Relaxed structures from a DFT study of interstitial H in a stack of amorphous Al2O3 between W(110) electrodes with 6.2 more O per nm²

They can include metastable forms and reference structures, such as a clean host or a free molecule. Learned potentials proposed many of the starting structures, and made any amorphous part.

A periodic cell (Al66HO113W80), relaxed in r2SCAN:
260
Lattice="10.3903 0 0 -0.9665 10.9352 0 0.2203 -0.4904 27.9733" pbc="T T T"
W 0.548 2.888 0.05
W 5.208 6.98 0.035
W 5.053 9.631 0.007
W 3.16 2.252 0.125
W 5.671 4.185 0.082
W 2.668 7.667 0.07
W 6.555 8.023 2.137
W 8.968 10.096 2.133
W 6.285 10.748 2.149
W 4.619 0.51 2.199
W 1.973 1.202 2.226
W 9.664 1.91 2.178
W 7.047 2.554 2.214
W 4.356 3.26 2.235
W 1.695 3.962 2.188
W 9.429 4.64 2.162
W 6.784 5.287 2.186
W 1.459 6.687 2.189
W 9.218 7.368 2.163
W 3.882 8.718 2.247
W 1.228 9.417 2.169
W 4.118 5.98 2.253
W 0.732 0.182 4.423
W 8.48 0.866 4.429
W 8.216 3.603 4.439
W 0.248 5.649 4.419
W 7.987 6.328 4.408
W 5.334 7.003 4.45
W 2.659 7.707 4.45
W 0.009 8.391 4.414
W 7.747 9.071 4.386
W 5.091 9.75 4.421
W 5.801 1.554 4.462
W 3.152 2.224 4.464
W 0.501 2.917 4.45
W 5.576 4.275 4.479
W 2.921 4.958 4.467
W 2.414 10.441 4.466
W 9.215 7.37 6.607
W 6.542 8.047 6.607
W 6.293 10.8 6.627
W 4.612 0.537 6.725
W 9.658 1.902 6.681
W 7.036 2.597 6.713
W 1.699 3.939 6.698
W 9.441 4.634 6.666
W 6.795 5.306 6.723
W 4.122 5.977 6.724
W 1.479 6.653 6.651
W 3.857 8.744 6.666
W 1.225 9.432 6.699
W 8.957 10.119 6.66
W 1.942 1.192 6.751
W 4.342 3.28 6.756
W 7.829 9.101 8.743
W 3.104 2.208 8.842
W 0.098 5.673 8.769
W 5.376 7.186 8.799
W 2.682 7.729 8.808
W -0.001 8.265 8.761
W 5.253 9.763 8.774
W 8.444 0.963 8.889
W 5.728 1.574 8.911
W 7.942 6.428 8.859
W 0.72 0.193 9.033
W 0.44 2.85 8.968
W 8.192 3.67 9.022
W 5.59 4.204 9.038
W 2.864 4.997 9.052
W 2.403 10.364 9.103
O 6.773 0.441 10.229
O 2.017 3.353 10.23
O 9.309 9.426 10.191
O 9.997 4.199 10.328
O 10.008 1.324 10.442
O 6.622 6.403 10.36
O 4.198 1.208 10.451
O 4.271 4.653 10.459
O 7.015 3.718 10.618
O 1.037 10.74 10.565
O 2.681 8.866 10.8
H 1.639 6.487 10.93
Al 4.377 8.316 10.956
O 2.15 5.658 11.064
Al 0.877 4.254 11.616
Al 6.905 -0.065 11.901
Al 1.242 9.547 11.905
Al 8.77 9.513 11.903
Al 4.091 5.283 12.097
O 4.846 6.927 12.121
O 8.239 7.879 12.111
O 8.604 -0.129 12.168
Al 4.067 1.091 12.241
Al 6.805 6.738 12.173
O 5.272 9.278 12.172
Al 9.772 1.417 12.328
O 0.76 7.877 12.444
O 0.78 2.688 12.533
Al 7.232 3.878 12.454
O 8.009 5.482 12.622
O 8.339 2.462 12.7
O 5.434 4.322 12.696
O 0.364 5.478 12.824
Al 9.452 6.675 12.808
O -0.3 10.257 12.814
O 5.753 0.84 12.917
O 2.397 10.516 12.927
O 3.526 2.544 13.148
Al 1.78 6.713 13.36
O 2.957 5.363 13.474
Al 4.972 8.209 13.626
O 3.198 8.066 13.84
Al 1.877 2.54 13.894
O 6.417 7.211 14.02
O 9.83 1.079 14.186
Al 4.985 3.379 14.161
O 6.86 3.514 14.342
Al 8.374 2.084 14.509
O 9.269 7.344 14.498
Al 2.458 9.537 14.459
Al 0.688 -0.145 14.72
Al 5.759 0.316 14.671
O 5.364 9.539 14.8
O 2.035 1.076 14.868
O 0.84 9.249 15.01
O 4.874 1.867 15.219
O 1.536 3.683 15.22
O 1.493 6.569 15.16
Al 2.595 5.128 15.337
Al 7.678 7.297 15.26
O 4.255 4.41 15.442
O 7.185 1.084 15.464
O 9.014 3.418 15.527
Al 0.234 7.696 15.616
O 3.294 10.549 15.624
Al 7.551 4.347 15.767
Al 3.344 1.093 16.085
O 7.903 5.937 16.341
Al 0.142 3.567 16.388
O 7.342 8.646 16.376
O -0.792 10.523 16.434
Al 5.651 9.12 16.522
Al 6.14 1.974 16.715
O 6.343 3.709 16.822
O 4.488 7.991 17.123
Al 4.662 4.211 17.183
O 2.83 5.26 17.23
O 9.753 7.785 17.17
O 0.143 5.099 17.259
Al 8.728 9.271 17.327
O 0.198 2.284 17.465
O 4.39 2.258 17.507
O 2.421 0.675 17.565
Al 0.526 0.683 17.923
O 5.365 10.196 17.921
Al 9.097 6.108 17.96
O 7.126 1.675 18.108
Al 3.751 6.693 18.055
O 5.196 5.589 18.208
O 2.416 8.277 18.383
O 8.248 10.509 18.465
Al 1.454 5.259 18.564
Al 3.89 9.318 18.605
O 8.205 4.566 18.702
Al 3.532 1.291 18.767
Al 7.646 0.207 18.937
O 7.824 6.946 19.101
Al 7.697 2.95 19.217
Al 6.634 5.393 19.278
O 0.224 6.431 19.294
Al 1.008 8.065 19.442
O 2.913 6.053 19.541
O 4.187 -0.132 19.622
O 0.971 1.079 19.742
O -0.046 9.375 19.657
O 6.081 3.596 19.753
O 0.931 4.093 19.811
O 3.322 2.564 19.949
O 4.582 8.273 19.926
O 8.494 1.661 20.086
Al 1.569 2.592 20.385
O 6.184 10.546 20.611
Al 0.886 -0.32 20.844
Al -0.171 5.232 20.847
Al 3.364 7.204 20.784
Al 7.866 7.154 20.882
Al 4.825 3.175 20.953
O 6.483 6.001 21.006
O 1.802 7.991 21.086
Al 5.511 9.037 21.286
Al 4.02 0.06 21.445
O 9.035 4.112 21.45
Al 8.334 0.67 21.493
O 9.463 6.82 21.53
O 3.933 4.534 21.782
O 9.811 -0.272 21.878
O 2.271 0.175 21.933
O 4.835 1.603 21.874
O 7.171 8.481 21.871
O 1.148 5.573 22.035
O 4.015 9.658 22.145
O 1.653 2.762 22.157
O 6.168 3.752 22.349
O 4.367 7.14 22.256
Al 5.389 5.537 22.384
Al 0.717 7.328 22.369
Al 2.318 4.383 22.5
Al 7.923 3.505 22.555
O 7.605 1.728 22.694
Al 8.48 9.165 23.106
O -0.108 8.683 23.193
Al 5.891 2.044 23.281
Al 1.522 1.336 23.383
Al 3.624 8.424 23.496
O 2.152 7.268 23.737
O 5.909 5.857 24.068
O 0.014 2.162 24.209
O 2.563 4.541 24.242
O 7.576 10.435 24.161
O 5.703 0.514 24.257
O 3.077 1.654 24.273
O 8.032 3.829 24.316
O 8.131 7.804 24.344
O 5.283 8.655 24.366
O 2.544 9.676 24.396
O 0.938 -0.061 24.453
O 5.273 3.146 24.641
O -0.106 5.356 24.662
Al 0.787 9.266 24.736
Al 5.938 10.287 24.826
Al 4.064 0.32 24.904
Al 9.711 3.64 24.923
Al 1.584 6.029 24.91
Al 6.495 7.337 24.901
Al 3.53 3.246 24.987
Al 9.754 0.589 25.089
Al 6.49 4.49 25.204
Al 9.203 6.719 25.353
O 0.383 7.625 25.575
O 7.657 5.854 25.865
O 8.667 1.596 26.182
O 5.128 4.901 26.545
O 6.869 -0.329 26.601
O 4.255 0.522 26.649
O 2.752 3.037 26.555
O 2.163 5.771 26.595
O 6.334 7.942 26.635
O 1.037 9.7 26.631
O 8.774 10.219 26.554
O 10.179 3.628 26.673
W 0.225 7.885 27.727
W 8.352 2.96 27.836
W 8.631 0.382 27.87
W 3.208 4.499 27.932
W 8.208 5.797 27.893
W 8.1 8.453 27.921
W 0.874 -0.205 27.967
W 5.938 1.034 27.952
W 0.398 5.263 27.97
W 2.646 9.797 27.957

A periodic cell (Al66HO113W80), relaxed in r2SCAN:
260
Lattice="10.3903 0 0 -0.9665 10.9352 0 0.2203 -0.4904 27.9733" pbc="T T T"
W 0.663 0.265 -0.002
W 0.183 5.733 0.004
W 5.22 6.962 0.04
W 5.058 9.61 0.013
W 3.168 2.234 0.13
W 0.551 2.862 0.059
W 5.679 4.17 0.087
W 2.677 7.651 0.076
W 8.974 10.073 2.14
W 4.628 0.485 2.205
W 1.981 1.176 2.231
W 9.676 1.887 2.185
W 7.058 2.533 2.217
W 4.363 3.237 2.238
W 1.704 3.943 2.192
W 9.438 4.622 2.169
W 6.794 5.266 2.194
W 1.468 6.667 2.199
W 9.225 7.345 2.173
W 6.561 8.006 2.151
W 1.239 9.394 2.178
W 6.298 10.726 2.158
W 4.128 5.962 2.257
W 3.893 8.696 2.257
W 0.748 0.156 4.434
W 8.493 0.838 4.431
W 0.506 2.896 4.449
W 8.232 3.584 4.448
W 0.256 5.629 4.433
W 8 6.307 4.421
W 0.013 8.373 4.424
W 7.754 9.046 4.403
W 5.098 9.724 4.439
W 5.821 1.524 4.458
W 3.165 2.197 4.464
W 5.594 4.254 4.471
W 2.924 4.94 4.463
W 5.348 6.977 4.46
W 2.669 7.686 4.468
W 2.433 10.412 4.474
W 9.214 7.347 6.629
W 6.54 8.013 6.63
W 6.306 10.777 6.636
W 4.625 0.503 6.739
W 9.686 1.886 6.694
W 7.058 2.557 6.687
W 4.364 3.227 6.706
W 1.682 3.923 6.678
W 9.45 4.619 6.697
W 6.796 5.276 6.747
W 4.126 5.974 6.712
W 1.473 6.64 6.667
W 3.868 8.706 6.711
W 1.245 9.414 6.721
W 8.969 10.105 6.667
W 1.963 1.175 6.753
W -0.038 8.367 8.742
W 7.809 9.116 8.747
W 5.268 9.74 8.787
W 8.46 0.982 8.901
W 5.751 1.553 8.919
W 3.151 2.219 8.851
W 5.608 4.165 8.883
W 2.827 4.899 8.852
W 0.144 5.71 8.942
W 7.978 6.462 8.895
W 5.36 7.12 8.905
W 2.578 7.681 8.932
W 0.74 0.215 9.048
W 0.483 2.868 9.008
W 8.227 3.671 8.998
W 2.398 10.306 9.125
O 4.436 5.233 10.144
H 9.52 6.744 10.097
O 6.789 0.442 10.249
O 1.815 6.039 10.197
O 9.291 9.473 10.215
O 2.145 3.458 10.286
O 4.211 1.17 10.442
O 10.023 1.369 10.445
O -0.301 4.181 10.372
O 6.728 6.639 10.445
O 2.011 -0.163 10.595
O 7.045 3.852 10.566
O 2.683 8.891 10.852
Al 4.393 8.373 10.994
Al 1.097 4.345 11.645
Al 6.921 -0.031 11.92
Al 4.277 5.326 11.874
Al 1.244 9.577 11.927
Al 8.79 9.61 11.927
O 8.622 -0.039 12.195
Al 4.064 1.078 12.232
Al 6.857 6.878 12.225
O 4.917 6.958 12.192
O 8.266 7.999 12.216
O 5.313 9.302 12.215
Al 9.778 1.53 12.315
Al 7.234 3.95 12.405
O 0.798 2.742 12.517
O 5.381 4.193 12.533
O 0.735 7.939 12.468
O 2.715 5.244 12.629
O 7.985 5.559 12.643
O 8.325 2.535 12.709
O 0.335 5.542 12.727
Al 9.465 6.745 12.79
O 5.749 0.861 12.924
O -0.277 10.305 12.86
O 2.42 10.508 12.954
O 3.498 2.506 13.155
Al 1.779 6.687 13.187
Al 4.996 8.227 13.667
O 3.222 8.03 13.832
Al 1.85 2.52 13.885
Al 4.924 3.389 14.092
O 6.445 7.258 14.087
O 9.856 1.157 14.191
O 6.78 3.634 14.296
Al 8.372 2.114 14.495
O 9.306 7.318 14.52
Al 2.486 9.512 14.466
Al 0.692 -0.129 14.722
Al 5.746 0.347 14.675
O 5.366 9.573 14.829
O 2.028 1.083 14.884
O 1.551 6.512 15.035
O 0.877 9.235 15.039
O 4.85 1.91 15.219
O 1.465 3.666 15.217
O 4.114 4.502 15.318
Al 7.724 7.328 15.291
O 7.167 1.15 15.44
O 8.951 3.459 15.523
Al 2.432 5.089 15.559
Al 0.284 7.669 15.586
O 3.294 10.569 15.628
Al 7.498 4.409 15.718
Al 3.335 1.102 16.083
Al 0.065 3.548 16.4
O 7.915 5.957 16.363
O 7.367 8.665 16.407
O -0.781 10.527 16.432
Al 5.671 9.132 16.538
Al 6.12 2.031 16.699
O 6.276 3.772 16.761
Al 4.615 4.266 17.132
O 4.49 8.01 17.127
O 0.195 5.104 17.238
O 9.795 7.774 17.154
O 2.841 5.222 17.307
Al 8.769 9.27 17.345
O 0.115 2.277 17.48
O 4.363 2.315 17.496
O 2.407 0.715 17.57
Al 0.505 0.689 17.934
O 5.369 10.212 17.926
Al 9.104 6.111 17.953
O 7.114 1.709 18.085
Al 3.778 6.743 18.127
O 5.191 5.608 18.198
O 2.42 8.266 18.383
O 8.253 10.525 18.458
Al 1.458 5.249 18.622
Al 3.886 9.343 18.603
O 8.209 4.563 18.676
Al 3.531 1.323 18.763
Al 7.644 0.23 18.928
O 7.837 6.946 19.099
Al 7.702 2.957 19.223
Al 6.636 5.391 19.266
O 0.219 6.422 19.295
Al 1.004 8.061 19.44
O 4.182 -0.117 19.607
O 2.908 6.055 19.572
O -0.046 9.381 19.625
O 0.959 1.085 19.749
O 6.085 3.607 19.747
O 0.915 4.075 19.828
O 4.564 8.257 19.909
O 3.32 2.576 19.96
O 8.47 1.641 20.076
Al 1.572 2.582 20.41
O 6.178 10.525 20.598
Al 0.883 -0.326 20.838
Al 3.351 7.211 20.814
Al -0.183 5.221 20.868
Al 7.867 7.148 20.884
Al 4.836 3.183 20.961
O 6.481 5.999 20.994
O 1.785 7.992 21.086
Al 5.507 9.015 21.285
Al 4.019 0.061 21.441
O 9.011 4.094 21.426
Al 8.325 0.646 21.49
O 9.461 6.808 21.535
O 3.936 4.542 21.789
O 9.807 -0.29 21.866
O 2.27 0.173 21.921
O 4.839 1.601 21.869
O 7.171 8.471 21.872
O 1.146 5.563 22.037
O 4.006 9.648 22.131
O 1.66 2.761 22.174
O 6.169 3.745 22.342
O 4.39 7.154 22.252
Al 5.399 5.535 22.387
Al 0.718 7.319 22.384
Al 2.325 4.383 22.518
Al 7.922 3.49 22.56
O 7.602 1.714 22.686
Al 8.483 9.151 23.117
O -0.104 8.676 23.199
Al 5.891 2.029 23.284
Al 1.525 1.331 23.397
Al 3.632 8.424 23.508
O 2.168 7.25 23.726
O 5.917 5.846 24.068
O 0.015 2.152 24.209
O 7.581 10.426 24.158
O 5.706 0.497 24.254
O 3.086 1.644 24.275
O 8.038 3.816 24.313
O 2.572 4.537 24.254
O 8.142 7.792 24.352
O 5.292 8.646 24.367
O 2.547 9.667 24.396
O 0.943 -0.07 24.454
O 5.281 3.135 24.636
O -0.101 5.342 24.667
Al 0.791 9.257 24.751
Al 5.946 10.277 24.833
Al 4.069 0.309 24.912
Al 9.715 3.627 24.934
Al 1.585 6.031 24.927
Al 6.506 7.321 24.911
Al 3.54 3.24 24.995
Al 9.759 0.575 25.098
Al 6.498 4.477 25.215
Al 9.213 6.708 25.378
O 0.411 7.6 25.57
O 7.658 5.843 25.866
O 8.671 1.58 26.18
O 5.133 4.886 26.545
O 6.876 -0.345 26.605
O 2.767 3.022 26.559
O 2.179 5.753 26.603
O 6.339 7.928 26.638
O 1.044 9.686 26.629
O 8.781 10.202 26.553
O 4.266 0.503 26.655
O 10.19 3.606 26.678
W 0.239 7.864 27.747
W 8.36 2.94 27.841
W 8.639 0.364 27.873
W 3.219 4.479 27.94
W 8.215 5.781 27.902
W 8.111 8.438 27.924
W 5.951 1.016 27.958
W 2.652 9.777 27.962

A periodic cell (Al66HO113W80), relaxed in r2SCAN:
260
Lattice="10.3903 0 0 -0.9665 10.9352 0 0.2203 -0.4904 27.9733" pbc="T T T"
W 0.665 0.256 0
W 0.181 5.723 0.004
W 5.22 6.957 0.038
W 5.06 9.605 0.013
W 3.17 2.227 0.128
W 0.551 2.853 0.06
W 5.682 4.163 0.087
W 2.682 7.644 0.075
W 8.977 10.067 2.14
W 4.632 0.478 2.207
W 1.985 1.167 2.231
W 9.679 1.88 2.184
W 7.061 2.528 2.215
W 4.367 3.23 2.237
W 1.708 3.935 2.189
W 9.442 4.617 2.168
W 6.797 5.26 2.192
W 1.471 6.661 2.195
W 9.226 7.339 2.176
W 6.564 8.001 2.151
W 1.243 9.386 2.18
W 6.301 10.717 2.16
W 4.13 5.957 2.254
W 3.895 8.689 2.261
W 0.751 0.15 4.432
W 8.492 0.83 4.433
W 0.509 2.889 4.443
W 8.234 3.577 4.446
W 0.257 5.622 4.43
W 8 6.304 4.418
W 0.019 8.364 4.424
W 7.755 9.041 4.41
W 5.099 9.716 4.446
W 5.823 1.512 4.458
W 3.171 2.186 4.463
W 5.599 4.246 4.466
W 2.925 4.935 4.457
W 5.353 6.97 4.46
W 2.672 7.674 4.47
W 2.437 10.401 4.482
W 9.215 7.344 6.623
W 6.531 8.006 6.639
W 4.633 0.486 6.745
W 9.695 1.885 6.689
W 7.062 2.555 6.68
W 4.367 3.22 6.695
W 1.69 3.912 6.668
W 9.451 4.616 6.694
W 6.801 5.27 6.747
W 4.125 5.959 6.703
W 1.472 6.637 6.672
W 3.87 8.7 6.72
W 1.253 9.404 6.727
W 8.98 10.106 6.657
W 6.311 10.771 6.655
W 1.968 1.169 6.752
W 7.84 9.079 8.745
W 3.157 2.22 8.849
W -0.054 8.329 8.765
W 8.476 1.019 8.894
W 5.747 1.561 8.907
W 5.622 4.137 8.905
W 2.832 4.878 8.852
W 0.141 5.722 8.902
W 7.967 6.46 8.9
W 5.252 7.052 8.873
W 5.293 9.74 8.854
W 0.74 0.213 9.046
W 0.501 2.858 9.009
W 8.236 3.671 9.006
W 2.578 7.668 8.958
W 2.421 10.293 9.125
O 4.443 5.239 10.147
H 6.556 9.212 10.091
O 1.795 6.023 10.184
O 9.331 9.476 10.227
O 6.818 0.528 10.257
O 2.146 3.461 10.286
O 10.077 4.211 10.35
O 4.215 1.179 10.441
O 6.727 6.661 10.418
O 10.033 1.372 10.451
O 2.024 -0.155 10.579
O 7.054 3.892 10.567
O 2.653 8.867 10.858
Al 4.377 8.402 10.998
Al 1.087 4.368 11.632
Al 6.91 -0.018 11.912
Al 4.276 5.343 11.878
Al 1.224 9.59 11.923
Al 8.776 9.625 11.917
O 8.61 -0.027 12.202
Al 4.061 1.089 12.23
Al 6.855 6.89 12.212
O 4.925 6.976 12.179
O 8.258 8.013 12.213
O 5.275 9.328 12.24
Al 9.775 1.539 12.315
Al 7.234 3.966 12.412
O 0.791 2.763 12.51
O 5.38 4.206 12.533
O 0.722 7.952 12.48
O 2.711 5.266 12.622
O 7.983 5.576 12.634
O 8.324 2.551 12.708
O 0.329 5.558 12.722
Al 9.465 6.769 12.788
O 5.744 0.879 12.925
O -0.288 10.324 12.851
O 2.411 10.516 12.943
O 3.494 2.519 13.153
Al 1.774 6.701 13.19
Al 4.992 8.237 13.674
O 3.218 8.034 13.833
Al 1.843 2.534 13.878
Al 4.921 3.398 14.091
O 6.439 7.264 14.086
O 9.856 1.172 14.191
O 6.778 3.649 14.296
Al 8.369 2.125 14.493
O 9.3 7.331 14.521
Al 2.479 9.521 14.454
Al 0.688 -0.117 14.718
Al 5.745 0.354 14.672
O 5.365 9.58 14.839
O 2.024 1.096 14.878
O 1.544 6.521 15.036
O 0.871 9.247 15.033
O 4.848 1.92 15.219
O 1.46 3.677 15.214
O 4.11 4.51 15.317
Al 7.718 7.335 15.29
O 7.165 1.16 15.438
O 8.947 3.467 15.525
Al 2.428 5.098 15.56
Al 0.28 7.681 15.585
O 3.287 10.578 15.615
Al 7.496 4.418 15.721
Al 3.331 1.11 16.076
Al 0.063 3.555 16.399
O 7.913 5.966 16.364
O 7.366 8.67 16.411
O -0.784 10.536 16.429
Al 5.672 9.138 16.544
Al 6.118 2.039 16.699
O 6.273 3.78 16.761
Al 4.612 4.271 17.132
O 4.489 8.016 17.132
O 0.193 5.11 17.238
O 9.797 7.782 17.155
O 2.838 5.228 17.307
Al 8.769 9.277 17.343
O 0.117 2.285 17.478
O 4.362 2.323 17.497
O 2.406 0.72 17.565
Al 0.504 0.696 17.931
O 5.367 10.219 17.929
Al 9.103 6.117 17.953
O 7.115 1.715 18.084
Al 3.776 6.748 18.129
O 5.189 5.612 18.199
O 2.419 8.268 18.386
O 8.253 10.532 18.457
Al 1.456 5.253 18.623
Al 3.885 9.346 18.604
O 8.207 4.567 18.674
Al 3.53 1.327 18.759
Al 7.644 0.236 18.927
O 7.836 6.949 19.1
Al 7.703 2.961 19.223
Al 6.635 5.394 19.265
O 0.217 6.425 19.297
Al 1.002 8.063 19.441
O 4.179 -0.114 19.606
O 2.907 6.057 19.573
O -0.048 9.383 19.625
O 0.96 1.088 19.746
O 6.085 3.609 19.747
O 0.914 4.077 19.828
O 4.563 8.26 19.91
O 3.32 2.577 19.96
O 8.469 1.644 20.076
Al 1.572 2.584 20.41
O 6.179 10.527 20.597
Al 0.882 -0.323 20.836
Al 3.35 7.214 20.815
Al -0.184 5.223 20.868
Al 7.866 7.15 20.884
Al 4.836 3.184 20.96
O 6.481 6.001 20.994
O 1.783 7.994 21.087
Al 5.507 9.018 21.284
Al 4.018 0.062 21.439
O 9.009 4.095 21.423
Al 8.326 0.647 21.489
O 9.46 6.809 21.536
O 3.936 4.542 21.789
O 9.809 -0.288 21.866
O 2.269 0.174 21.92
O 4.839 1.601 21.867
O 7.17 8.473 21.872
O 1.145 5.563 22.037
O 4.005 9.649 22.13
O 1.659 2.762 22.173
O 6.17 3.746 22.341
O 4.389 7.154 22.253
Al 5.398 5.535 22.386
Al 0.718 7.319 22.385
Al 2.325 4.383 22.518
Al 7.922 3.49 22.558
O 7.602 1.714 22.685
Al 8.483 9.15 23.117
O -0.105 8.675 23.201
Al 5.892 2.028 23.283
Al 1.526 1.329 23.396
Al 3.633 8.423 23.507
O 2.168 7.249 23.726
O 5.918 5.846 24.067
O 0.016 2.147 24.207
O 7.583 10.423 24.158
O 5.708 0.496 24.253
O 3.088 1.643 24.273
O 8.039 3.813 24.312
O 2.573 4.535 24.254
O 8.143 7.789 24.351
O 5.292 8.645 24.366
O 2.548 9.665 24.395
O 0.947 -0.072 24.456
O 5.282 3.134 24.634
O -0.1 5.337 24.666
Al 0.792 9.253 24.752
Al 5.947 10.275 24.833
Al 4.071 0.307 24.911
Al 9.717 3.623 24.933
Al 1.585 6.029 24.928
Al 6.507 7.32 24.911
Al 3.542 3.238 24.994
Al 9.762 0.571 25.098
Al 6.499 4.476 25.211
Al 9.214 6.703 25.376
O 0.411 7.594 25.57
O 7.66 5.838 25.867
O 8.671 1.575 26.179
O 5.14 4.881 26.543
O 6.879 -0.351 26.606
O 2.769 3.015 26.558
O 2.18 5.748 26.604
O 6.342 7.923 26.639
O 1.046 9.676 26.63
O 8.782 10.196 26.552
O 4.267 0.497 26.654
O 10.194 3.597 26.676
W 0.241 7.859 27.747
W 8.364 2.932 27.839
W 8.639 0.358 27.872
W 3.222 4.472 27.938
W 8.218 5.777 27.903
W 8.116 8.432 27.924
W 5.952 1.009 27.96
W 2.657 9.772 27.963
